Relaxed structures from a DFT study of a regular Si-Si bond near the interface of nitrided SiO2 on Si(001)

They can include metastable forms and reference structures, such as a clean host or a free molecule. Learned potentials proposed many of the starting structures, and made any amorphous part.

A reaction's end (H7N9O79SSi169), relaxed in r2SCAN:
265
Lattice="12.1738 0 0 0 12.1738 0 0.1774 0.0424 29.7856" pbc="T T T"
O 0.752 5.766 0.123
O 4.864 9.839 0.163
O 7.221 2.587 0.303
Si 10.7 11.712 0.334
Si 1.616 0.282 0.367
Si 4.04 5.375 0.545
Si 8.771 3.041 0.557
O 1.293 3.408 0.641
Si 10.77 7.877 0.594
Si 6.363 10.355 0.605
Si 5.787 1.908 0.661
Si 8.492 6.99 0.732
Si 3.417 9.272 0.719
Si 0.081 6.334 1.551
Si 9.798 1.25 1.732
Si 1.419 2.202 1.743
Si 10.949 9.867 1.811
Si 4.862 3.657 1.897
Si 8.621 4.956 1.884
Si 3.764 7.282 1.868
Si 7.355 8.639 1.905
Si 6.11 0.028 1.994
Si 2.424 10.929 1.965
Si 11.652 1.83 3.096
Si 10.571 5.43 3.086
Si 1.848 6.744 3.117
Si 8.034 0.604 3.212
Si 3.089 2.959 3.245
Si 6.747 4.312 3.192
Si 5.564 7.907 3.239
Si 9.174 9.275 3.247
Si 0.604 10.291 3.245
Si 4.249 11.629 3.294
Si 9.87 7.316 4.442
Si 0.046 0.015 4.526
Si 7.39 2.463 4.526
Si 11.069 3.637 4.516
Si 2.442 4.872 4.48
Si 6.16 6.093 4.595
Si 1.264 8.493 4.582
Si 4.908 9.748 4.565
Si 3.711 1.234 4.679
Si 8.588 11.018 4.658
Si 1.849 0.609 5.947
Si 5.586 1.843 5.937
Si 9.221 3.064 5.882
Si 0.677 4.261 5.908
Si 4.284 5.474 5.875
Si 8.041 6.707 5.862
Si 11.617 7.902 5.917
Si 3.099 9.121 5.924
Si 6.733 10.366 5.936
Si 10.441 11.6 5.956
Si 7.392 8.519 7.247
Si 6.154 0.012 7.301
Si 9.819 1.255 7.281
Si 1.277 2.454 7.291
Si 4.928 3.669 7.263
Si 8.617 4.89 7.253
Si 0.064 6.082 7.274
Si 3.709 7.288 7.271
Si 11.037 9.739 7.279
Si 2.488 10.948 7.278
Si 8 0.611 8.631
Si 3.114 3.05 8.643
Si 6.766 4.283 8.601
Si 10.426 5.491 8.642
Si 1.892 6.682 8.643
Si 5.558 7.899 8.608
Si 9.201 9.132 8.627
Si 0.687 10.329 8.647
Si 4.314 11.572 8.634
Si 11.633 1.854 8.653
Si 3.705 1.219 9.996
Si 7.387 2.449 9.956
Si 11.045 3.684 10.008
Si 2.528 4.876 10.026
Si 6.158 6.087 9.99
Si 9.804 7.312 10.005
Si 1.287 8.501 10.01
Si 4.931 9.731 9.971
Si 8.602 10.952 9.989
Si 0.08 12.174 9.977
Si 5.559 1.834 11.301
Si 9.208 3.067 11.325
Si 6.761 10.332 11.324
Si 10.443 11.554 11.332
Si 1.884 0.6 11.366
Si 0.701 4.262 11.381
Si 4.355 5.512 11.401
Si 7.978 6.666 11.357
Si 11.627 7.922 11.373
Si 3.117 9.112 11.36
Si 9.861 1.239 12.631
Si 6.145 12.177 12.645
Si 1.318 2.429 12.742
Si 5.021 3.651 12.69
Si 8.598 4.846 12.741
Si 0.078 6.097 12.722
Si 7.329 8.485 12.684
Si 11.021 9.754 12.741
Si 2.457 10.92 12.714
Si 3.738 7.348 12.797
Si 8.02 0.64 13.91
Si 3.215 3.043 14.022
Si 9.155 9.072 14.004
Si 4.31 11.532 13.996
Si 11.637 1.81 14.079
Si 6.81 4.207 14.144
Si 10.45 5.426 14.075
Si 1.861 6.74 14.111
Si 5.582 7.944 14.184
Si 0.65 10.346 14.16
Si 8.461 10.94 15.22
Si 3.808 1.187 15.343
Si 2.584 4.876 15.336
Si 7.521 2.353 15.449
Si 9.796 7.253 15.363
Si 12.228 0.021 15.521
Si 11.111 3.648 15.477
Si 6.183 6.024 15.506
Si 4.955 9.857 15.523
Si 1.199 8.514 15.572
H 9.458 0.941 16.523
Si 5.795 1.262 16.608
Si 10.15 11.729 16.571
Si 1.927 0.922 16.717
Si 0.975 3.914 16.689
Si 4.194 5.831 16.747
Si 7.938 6.963 16.726
Si 6.599 11.19 16.664
Si 3.186 8.894 16.794
Si 9.442 2.776 16.905
Si 11.395 8.052 16.856
H 10.827 9.432 16.859
O 3.728 7.37 17.039
O 7.274 8.49 17.011
O 1.657 2.484 17.155
H 5.568 1.761 17.991
O 0.799 4.899 17.977
O 2.312 12.179 18.025
O 8.592 3.545 18.131
S 11.164 2.125 18.172
N 9.926 11.231 18.228
O 4.22 5.186 18.254
N 7.162 10.81 18.335
N 3.002 9.515 18.428
O 0.398 10.469 18.39
Si 7.038 9.099 18.514
Si 1.938 10.811 18.815
Si 8.383 6.663 19.023
O 5.556 8.73 19.008
Si 8.447 11.699 19.049
O 8.209 1.163 19.168
Si 11.175 7.467 19.233
Si 11.18 10.55 19.22
H 10.661 1.592 19.294
O 8.102 8.258 19.426
Si 8.237 2.774 19.525
Si 0.84 5.237 19.555
O 7.144 5.781 19.558
Si 4.061 8.767 19.596
N 9.937 6.211 19.662
O 0.418 6.808 19.712
Si 3.785 5.631 19.762
O 3.671 7.235 19.948
O 6.773 3.24 20.065
O 2.33 5.008 20.13
N 10.944 9.007 20.061
O 11.876 4.382 20.326
O 1.94 11.035 20.416
O 11.287 11.7 20.379
Si 6.499 4.75 20.616
O 8.695 11.23 20.587
Si 10.342 4.814 20.696
O 4.914 5.006 20.742
N 9.332 3.333 20.78
O 4.05 9.661 20.956
Si 10.033 11.69 21.412
Si 2.903 10.586 21.636
Si 10.699 9.014 21.794
O 7.326 5.044 21.981
O 9.813 0.93 22.063
O 10.451 5.357 22.245
Si 9.272 2.425 22.294
O 9.398 8.178 22.259
O 3.447 11.951 22.304
O 10.413 10.502 22.41
O 12.008 8.494 22.595
O 2.16 9.693 22.748
O 7.814 2.248 23.02
O 5.827 0.503 23.087
O 10.347 3.026 23.325
Si 7.028 5.668 23.437
Si 10.962 4.502 23.528
O 5.431 5.547 23.504
Si 4.287 0.318 23.56
O 0.397 4.443 23.607
O 7.415 7.23 23.61
Si 0.935 9.115 23.611
Si 8.732 8.175 23.749
Si 6.968 1.235 23.982
O 2.874 5.24 24.007
O 3.836 1.773 24.154
O 8.384 9.665 24.307
O 0.37 10.297 24.545
O 7.92 0.092 24.564
O 7.765 4.778 24.573
O 1.402 7.918 24.591
Si 1.547 4.639 24.714
Si 4.341 5.435 24.657
H 9.668 7.552 24.678
O 4.138 11.392 24.741
O 10.353 5.044 24.919
O 10.289 11.467 25.075
O 6.17 1.964 25.232
Si 8.733 11.013 25.15
Si 4.611 2.459 25.436
O 1.854 3.29 25.546
O 4.634 4.081 25.499
O 4.475 6.789 25.53
Si 8.964 4.638 25.659
Si 11.66 10.926 25.729
O 1.079 5.653 25.86
O 5.346 9.384 25.896
Si 0.877 7.226 25.958
Si 4.346 10.649 26.145
O 11.48 7.433 26.23
O 9.05 3.136 26.258
Si 5.244 7.86 26.477
O 0.357 12.051 26.489
O 2.964 10.004 26.718
O 8.367 10.772 26.703
O 6.721 7.344 26.803
N 3.758 2.038 26.894
O 8.712 5.648 26.874
O 11.246 9.879 26.881
Si 2.276 2.93 27.072
O 1.682 7.78 27.231
O 4.849 11.745 27.245
O 9.195 8.2 27.258
Si 10.795 8.407 27.317
O 10.792 1.476 27.475
Si 8.132 7.008 27.495
Si 9.393 2.259 27.587
O 1.145 2.02 27.743
Si 2.849 8.74 27.738
Si 12.24 0.838 27.764
H 7.263 1.343 27.8
O 4.282 7.963 27.78
N 8.229 1.046 27.86
Si 4.205 0.843 28.043
O 2.334 4.244 28.043
Si 8.442 11.546 28.124
O 9.544 3.307 28.834
O 11.336 8.107 28.796
O 9.863 11.318 28.898
O 2.946 0.404 28.967
O 5.345 1.48 29.001
O 7.294 10.841 29.02
O 7.919 6.797 29.068
H 5.124 5.613 29.168
O 2.544 9.188 29.246
N 0.212 0.097 29.344
Si 2.095 4.696 29.6

A reaction's end (H7N9O79SSi169), relaxed in r2SCAN:
265
Lattice="12.1738 0 0 0 12.1738 0 0.1774 0.0424 29.7856" pbc="T T T"
O 0.748 5.766 0.124
O 4.862 9.843 0.164
O 7.215 2.594 0.302
Si 10.697 11.717 0.332
Si 1.613 0.289 0.366
Si 4.033 5.38 0.549
Si 8.766 3.045 0.552
O 1.286 3.409 0.641
Si 10.764 7.876 0.596
Si 6.361 10.361 0.605
Si 5.781 1.917 0.662
Si 8.485 6.993 0.735
Si 3.415 9.279 0.722
Si 0.076 6.336 1.552
Si 9.791 1.256 1.732
Si 1.411 2.207 1.747
Si 10.943 9.872 1.808
Si 4.854 3.664 1.902
Si 8.613 4.959 1.885
Si 3.756 7.289 1.871
Si 7.347 8.644 1.906
Si 6.104 0.036 1.994
Si 2.42 10.938 1.966
Si 11.642 1.84 3.099
Si 10.561 5.438 3.087
Si 1.838 6.753 3.119
Si 8.025 0.615 3.214
Si 3.079 2.969 3.25
Si 6.738 4.322 3.197
Si 5.555 7.917 3.242
Si 9.165 9.285 3.246
Si 0.595 10.302 3.244
Si 4.242 11.643 3.297
Si 9.856 7.326 4.444
Si 0.035 0.025 4.529
Si 7.378 2.473 4.532
Si 11.055 3.648 4.521
Si 2.429 4.883 4.484
Si 6.147 6.105 4.599
Si 1.252 8.505 4.584
Si 4.897 9.76 4.567
Si 3.701 1.246 4.687
Si 8.577 11.028 4.659
Si 5.574 1.86 5.949
Si 9.206 3.079 5.889
Si 0.661 4.277 5.911
Si 4.269 5.488 5.88
Si 8.025 6.722 5.867
Si 11.601 7.917 5.917
Si 3.085 9.134 5.926
Si 6.722 10.379 5.939
Si 1.836 0.621 5.952
Si 10.428 11.613 5.959
Si 6.139 0.023 7.306
Si 9.803 1.268 7.285
Si 1.26 2.469 7.291
Si 4.916 3.691 7.276
Si 8.6 4.908 7.261
Si 0.045 6.101 7.277
Si 3.691 7.302 7.276
Si 7.373 8.533 7.254
Si 11.018 9.752 7.284
Si 2.47 10.957 7.285
Si 7.982 0.629 8.636
Si 3.092 3.071 8.644
Si 6.751 4.314 8.621
Si 10.407 5.515 8.647
Si 1.869 6.708 8.648
Si 5.536 7.915 8.617
Si 9.181 9.151 8.635
Si 4.298 11.58 8.639
Si 11.617 1.87 8.655
Si 0.667 10.338 8.656
Si 0.058 0.013 9.978
Si 3.683 1.233 9.987
Si 7.366 2.469 9.961
Si 11.028 3.705 10.003
Si 2.505 4.902 10.024
Si 6.149 6.123 10.02
Si 9.786 7.336 10.018
Si 1.259 8.515 10.034
Si 4.9 9.736 9.985
Si 8.575 10.97 9.997
Si 5.527 1.856 11.295
Si 9.191 3.095 11.32
Si 6.729 10.348 11.33
Si 10.421 11.571 11.333
Si 1.869 0.605 11.36
Si 0.68 4.287 11.378
Si 4.325 5.543 11.404
Si 7.971 6.723 11.396
Si 11.598 7.934 11.403
Si 3.085 9.129 11.391
Si 9.838 1.262 12.62
Si 6.08 12.187 12.632
Si 1.309 2.444 12.71
Si 4.984 3.677 12.678
Si 8.586 4.875 12.741
Si 7.338 8.556 12.742
Si 2.422 10.943 12.747
Si 12.217 6.095 12.75
Si 3.709 7.36 12.826
Si 10.995 9.78 12.76
Si 7.958 0.666 13.85
Si 11.648 1.815 14.04
Si 3.185 3.053 14.014
Si 4.267 11.562 14.039
Si 6.77 4.255 14.109
Si 10.416 5.419 14.12
Si 1.825 6.734 14.142
Si 9.155 9.186 14.097
Si 5.566 7.983 14.195
Si 0.61 10.359 14.192
Si 8.524 11.137 15.303
Si 3.751 1.23 15.386
Si 7.408 2.366 15.358
Si 2.52 4.84 15.361
Si 9.787 7.289 15.37
Si 12.189 0.053 15.533
Si 11.042 3.57 15.486
Si 6.162 6.051 15.494
Si 1.178 8.525 15.592
Si 4.958 9.887 15.551
Si 5.752 1.293 16.624
Si 9.365 2.417 16.67
Si 0.878 3.869 16.705
Si 4.167 5.815 16.719
Si 7.931 6.978 16.721
Si 6.615 11.236 16.694
Si 10.111 12.182 16.69
Si 1.865 0.918 16.754
Si 3.185 8.888 16.798
Si 11.372 8.082 16.877
H 10.789 9.452 16.925
O 3.704 7.353 17.022
O 7.27 8.504 17.002
O 1.384 2.407 17.286
H 5.581 1.852 17.991
O 0.717 4.898 17.959
O 2.332 12.149 18.019
O 9.027 3.222 18.107
O 4.225 5.152 18.215
N 9.958 11.349 18.241
N 3.008 9.481 18.44
O 0.414 10.483 18.381
N 7.18 10.813 18.358
Si 7.043 9.109 18.507
Si 1.957 10.787 18.824
Si 8.401 6.697 19.021
O 5.567 8.717 18.996
Si 8.472 11.671 19.1
Si 11.185 7.485 19.232
Si 11.197 10.591 19.205
O 8.199 1.101 19.293
O 8.131 8.292 19.411
Si 8.385 2.704 19.507
Si 0.836 5.247 19.53
O 7.136 5.854 19.556
Si 4.077 8.726 19.594
Si 3.807 5.582 19.729
N 9.941 6.224 19.675
O 0.428 6.815 19.712
O 6.91 3.295 19.882
O 3.716 7.184 19.934
N 10.964 9.033 20.048
O 2.331 4.991 20.081
O 11.87 4.383 20.293
O 1.966 10.979 20.428
O 11.335 11.72 20.386
Si 6.541 4.733 20.547
O 8.763 11.153 20.615
Si 10.349 4.824 20.706
O 4.941 4.913 20.678
H 0.212 2.135 20.816
N 9.397 3.31 20.796
O 4.067 9.594 20.967
Si 10.088 11.683 21.427
S 1.3 1.726 21.48
Si 2.938 10.541 21.645
Si 10.74 9.024 21.786
H 1.577 2.977 21.875
O 7.331 4.989 21.944
O 9.812 0.907 22.09
O 9.431 8.196 22.243
Si 9.305 2.413 22.314
O 10.467 5.359 22.253
O 3.532 11.89 22.293
O 10.493 10.505 22.428
O 12.047 8.475 22.575
O 2.193 9.678 22.778
O 7.842 2.256 23.036
O 5.867 0.501 23.085
O 10.374 3.025 23.345
Si 7.039 5.649 23.391
Si 10.971 4.507 23.543
O 5.44 5.544 23.471
O 7.438 7.212 23.541
Si 4.328 0.301 23.553
O 0.407 4.483 23.62
Si 0.954 9.094 23.614
Si 8.743 8.17 23.72
Si 6.996 1.235 23.99
O 2.885 5.239 23.999
O 3.858 1.759 24.132
O 8.385 9.655 24.296
O 7.773 4.778 24.546
O 7.941 0.09 24.577
Si 4.36 5.43 24.636
O 1.411 7.889 24.589
O 0.38 10.262 24.56
Si 1.564 4.65 24.727
H 9.663 7.539 24.66
O 4.173 11.397 24.752
O 10.353 5.045 24.93
Si 8.741 10.996 25.149
O 10.298 11.441 25.077
O 6.182 1.956 25.235
Si 4.62 2.45 25.422
O 1.868 3.291 25.539
O 4.65 4.072 25.474
O 4.494 6.782 25.513
Si 8.956 4.633 25.651
Si 11.669 10.906 25.733
O 1.11 5.651 25.889
O 5.355 9.38 25.904
Si 0.882 7.223 25.965
O 9.041 3.13 26.248
O 11.482 7.42 26.227
Si 4.361 10.65 26.154
Si 5.244 7.853 26.473
O 0.358 12.038 26.491
O 2.974 10.01 26.717
O 8.369 10.758 26.703
O 6.719 7.34 26.807
N 3.763 2.033 26.881
O 8.692 5.633 26.87
O 11.252 9.865 26.892
Si 2.282 2.924 27.066
O 1.668 7.802 27.237
O 9.197 8.185 27.245
Si 10.795 8.392 27.315
O 4.858 11.742 27.261
O 10.79 1.476 27.466
Si 8.13 7 27.493
Si 9.389 2.256 27.579
O 1.144 2.017 27.727
Si 2.849 8.748 27.737
Si 12.238 0.835 27.756
H 7.26 1.336 27.784
O 4.271 7.952 27.77
N 8.226 1.04 27.853
Si 4.206 0.847 28.043
O 2.342 4.232 28.047
Si 8.441 11.541 28.119
O 9.539 3.303 28.827
O 11.326 8.086 28.796
O 9.862 11.322 28.895
O 2.944 0.416 28.967
O 5.339 1.493 29.002
O 7.295 10.841 29.021
O 7.923 6.796 29.068
H 5.12 5.62 29.175
O 2.548 9.198 29.245
N 0.209 0.104 29.343
Si 2.092 4.694 29.6

A reaction's end (H7N9O79SSi169), relaxed in r2SCAN:
265
Lattice="12.1738 0 0 0 12.1738 0 0.1774 0.0424 29.7856" pbc="T T T"
O 0.751 5.768 0.123
O 4.865 9.84 0.163
O 7.22 2.589 0.304
Si 10.7 11.713 0.334
Si 1.617 0.283 0.367
Si 4.039 5.376 0.545
Si 8.77 3.043 0.558
O 1.291 3.41 0.642
Si 10.769 7.879 0.595
Si 6.363 10.357 0.605
Si 5.786 1.909 0.661
Si 8.491 6.992 0.732
Si 3.417 9.273 0.719
Si 0.08 6.336 1.551
Si 9.797 1.251 1.732
Si 1.418 2.204 1.743
Si 10.947 9.869 1.812
Si 4.861 3.659 1.897
Si 8.619 4.958 1.885
Si 3.763 7.283 1.868
Si 7.354 8.64 1.906
Si 6.109 0.029 1.995
Si 2.423 10.93 1.965
Si 11.651 1.831 3.096
Si 10.57 5.432 3.086
Si 1.846 6.746 3.117
Si 8.033 0.605 3.212
Si 3.088 2.961 3.244
Si 6.746 4.314 3.193
Si 5.563 7.908 3.239
Si 9.172 9.277 3.248
Si 0.602 10.293 3.245
Si 4.248 11.631 3.294
Si 9.868 7.317 4.443
Si 0.043 0.017 4.527
Si 7.388 2.464 4.526
Si 11.067 3.638 4.516
Si 2.439 4.874 4.48
Si 6.158 6.095 4.595
Si 1.261 8.495 4.582
Si 4.905 9.749 4.565
Si 3.709 1.235 4.679
Si 8.585 11.02 4.659
Si 1.847 0.612 5.946
Si 5.584 1.845 5.937
Si 9.219 3.065 5.882
Si 0.674 4.263 5.908
Si 4.281 5.476 5.875
Si 8.039 6.708 5.863
Si 11.615 7.904 5.918
Si 3.095 9.123 5.924
Si 6.73 10.368 5.937
Si 10.438 11.602 5.956
Si 7.389 8.521 7.247
Si 6.15 0.013 7.302
Si 9.815 1.256 7.282
Si 1.274 2.455 7.291
Si 4.925 3.67 7.263
Si 8.614 4.891 7.253
Si 0.061 6.083 7.274
Si 3.705 7.289 7.27
Si 11.033 9.741 7.28
Si 2.485 10.951 7.278
Si 7.996 0.612 8.632
Si 3.111 3.052 8.642
Si 6.763 4.284 8.602
Si 10.422 5.493 8.641
Si 1.889 6.683 8.644
Si 5.553 7.901 8.607
Si 9.197 9.134 8.629
Si 0.684 10.333 8.647
Si 4.309 11.574 8.637
Si 11.629 1.855 8.653
Si 3.698 1.222 9.998
Si 7.382 2.45 9.957
Si 11.041 3.686 10.007
Si 2.525 4.875 10.027
Si 6.152 6.088 9.989
Si 9.8 7.313 10.005
Si 1.285 8.505 10.007
Si 4.928 9.731 9.971
Si 8.598 10.955 9.992
Si 0.075 12.177 9.978
Si 5.553 1.836 11.303
Si 9.203 3.069 11.324
Si 6.755 10.335 11.326
Si 10.439 11.559 11.335
Si 1.877 0.602 11.37
Si 0.696 4.263 11.381
Si 4.352 5.511 11.403
Si 7.971 6.668 11.355
Si 11.625 7.928 11.368
Si 3.114 9.111 11.36
Si 9.856 1.244 12.635
Si 6.134 12.179 12.647
Si 1.307 2.43 12.748
Si 5.019 3.651 12.696
Si 8.592 4.849 12.736
Si 0.077 6.103 12.714
Si 7.324 8.487 12.684
Si 11.016 9.755 12.74
Si 2.455 10.919 12.712
Si 3.734 7.346 12.8
Si 8.01 0.647 13.907
Si 3.209 3.041 14.023
Si 9.149 9.076 14.004
Si 4.3 11.535 14.004
Si 11.628 1.812 14.093
Si 6.812 4.205 14.149
Si 10.448 5.432 14.057
Si 1.856 6.734 14.113
Si 5.579 7.945 14.184
Si 0.651 10.339 14.154
Si 8.439 10.945 15.213
Si 2.579 4.869 15.343
Si 3.792 1.19 15.353
Si 9.791 7.251 15.355
Si 7.513 2.346 15.459
Si 11.096 3.666 15.477
Si 6.183 6.025 15.505
Si 4.948 9.856 15.526
Si 12.225 12.18 15.516
Si 1.197 8.509 15.572
H 9.534 0.933 16.523
Si 5.781 1.264 16.616
Si 10.151 11.68 16.558
Si 1.907 0.915 16.724
Si 0.958 3.901 16.678
Si 4.195 5.827 16.745
Si 7.938 6.964 16.725
Si 6.585 11.193 16.671
Si 11.389 8.048 16.85
Si 3.183 8.888 16.796
H 10.825 9.431 16.845
Si 9.449 2.785 16.894
O 3.723 7.364 17.039
O 7.278 8.493 17.007
O 1.602 2.467 17.179
H 5.553 1.766 17.998
O 0.755 4.861 17.987
O 2.303 12.169 18.026
O 8.635 3.579 18.131
S 11.011 1.91 18.242
N 9.921 11.208 18.223
O 4.223 5.179 18.25
N 7.161 10.812 18.334
N 3.002 9.506 18.431
O 0.396 10.451 18.388
Si 7.041 9.103 18.51
H 11.43 3.071 18.767
Si 1.934 10.8 18.817
Si 8.381 6.668 19.022
O 5.559 8.73 19.003
Si 8.447 11.711 19.044
O 8.159 1.163 19.145
Si 11.168 7.471 19.233
Si 11.179 10.543 19.221
O 8.106 8.264 19.422
Si 8.274 2.768 19.509
Si 0.843 5.248 19.553
O 7.136 5.798 19.56
Si 4.067 8.763 19.596
N 9.934 6.215 19.668
O 0.419 6.813 19.702
Si 3.796 5.625 19.759
O 3.685 7.228 19.949
O 6.804 3.247 20.043
O 2.331 5.011 20.119
N 10.939 9.002 20.063
O 11.867 4.387 20.315
O 1.941 11.026 20.417
O 11.306 11.681 20.381
Si 6.51 4.744 20.607
O 8.702 11.255 20.583
Si 10.331 4.828 20.712
O 4.92 4.987 20.735
N 9.342 3.342 20.786
O 4.054 9.655 20.956
Si 10.047 11.702 21.403
Si 2.905 10.58 21.636
Si 10.693 9.02 21.795
O 7.331 5.044 21.976
O 9.836 0.936 22.071
Si 9.282 2.426 22.293
O 10.464 5.37 22.255
O 9.396 8.178 22.261
O 3.449 11.947 22.304
O 10.402 10.507 22.407
O 12.005 8.501 22.595
O 2.163 9.688 22.75
O 7.821 2.244 23.014
O 5.828 0.503 23.083
O 10.344 3.036 23.333
Si 7.031 5.665 23.433
Si 10.966 4.506 23.539
O 5.434 5.541 23.501
Si 4.289 0.318 23.558
O 0.401 4.444 23.609
O 7.414 7.229 23.609
Si 0.934 9.117 23.61
Si 8.73 8.174 23.75
Si 6.971 1.235 23.976
O 2.878 5.239 24.006
O 3.837 1.772 24.152
O 8.382 9.663 24.311
O 0.372 10.302 24.544
O 7.919 0.091 24.564
O 7.772 4.779 24.569
O 1.397 7.918 24.59
Si 1.552 4.639 24.716
Si 4.345 5.433 24.655
H 9.666 7.55 24.678
O 4.141 11.393 24.74
O 10.359 5.049 24.93
Si 8.733 11.012 25.15
O 10.289 11.467 25.075
O 6.172 1.965 25.226
Si 4.613 2.458 25.433
O 1.857 3.291 25.547
O 4.636 4.08 25.499
O 4.48 6.789 25.527
Si 8.966 4.639 25.661
Si 11.661 10.927 25.727
O 1.084 5.654 25.861
O 5.347 9.384 25.893
Si 0.877 7.227 25.959
Si 4.347 10.65 26.143
O 11.48 7.43 26.235
O 9.051 3.137 26.258
Si 5.245 7.861 26.474
O 0.356 12.052 26.489
O 2.965 10.006 26.716
O 8.367 10.773 26.704
O 6.722 7.347 26.803
N 3.76 2.038 26.893
O 8.708 5.647 26.876
O 11.248 9.877 26.878
Si 2.279 2.929 27.072
O 1.682 7.783 27.23
O 4.851 11.744 27.245
O 9.196 8.2 27.259
Si 10.795 8.407 27.317
O 10.793 1.478 27.477
Si 8.132 7.009 27.496
Si 9.393 2.261 27.588
O 1.147 2.02 27.743
Si 2.85 8.742 27.736
Si 12.241 0.839 27.764
H 7.264 1.344 27.798
O 4.282 7.964 27.777
N 8.23 1.047 27.861
Si 4.206 0.843 28.043
O 2.336 4.243 28.044
Si 8.443 11.547 28.124
O 9.543 3.309 28.835
O 11.336 8.111 28.797
O 9.864 11.319 28.897
O 2.947 0.404 28.967
O 5.346 1.48 29.002
O 7.295 10.842 29.021
O 7.918 6.799 29.07
H 5.122 5.615 29.168
O 2.546 9.19 29.245
N 0.213 0.098 29.344
Si 2.095 4.697 29.6
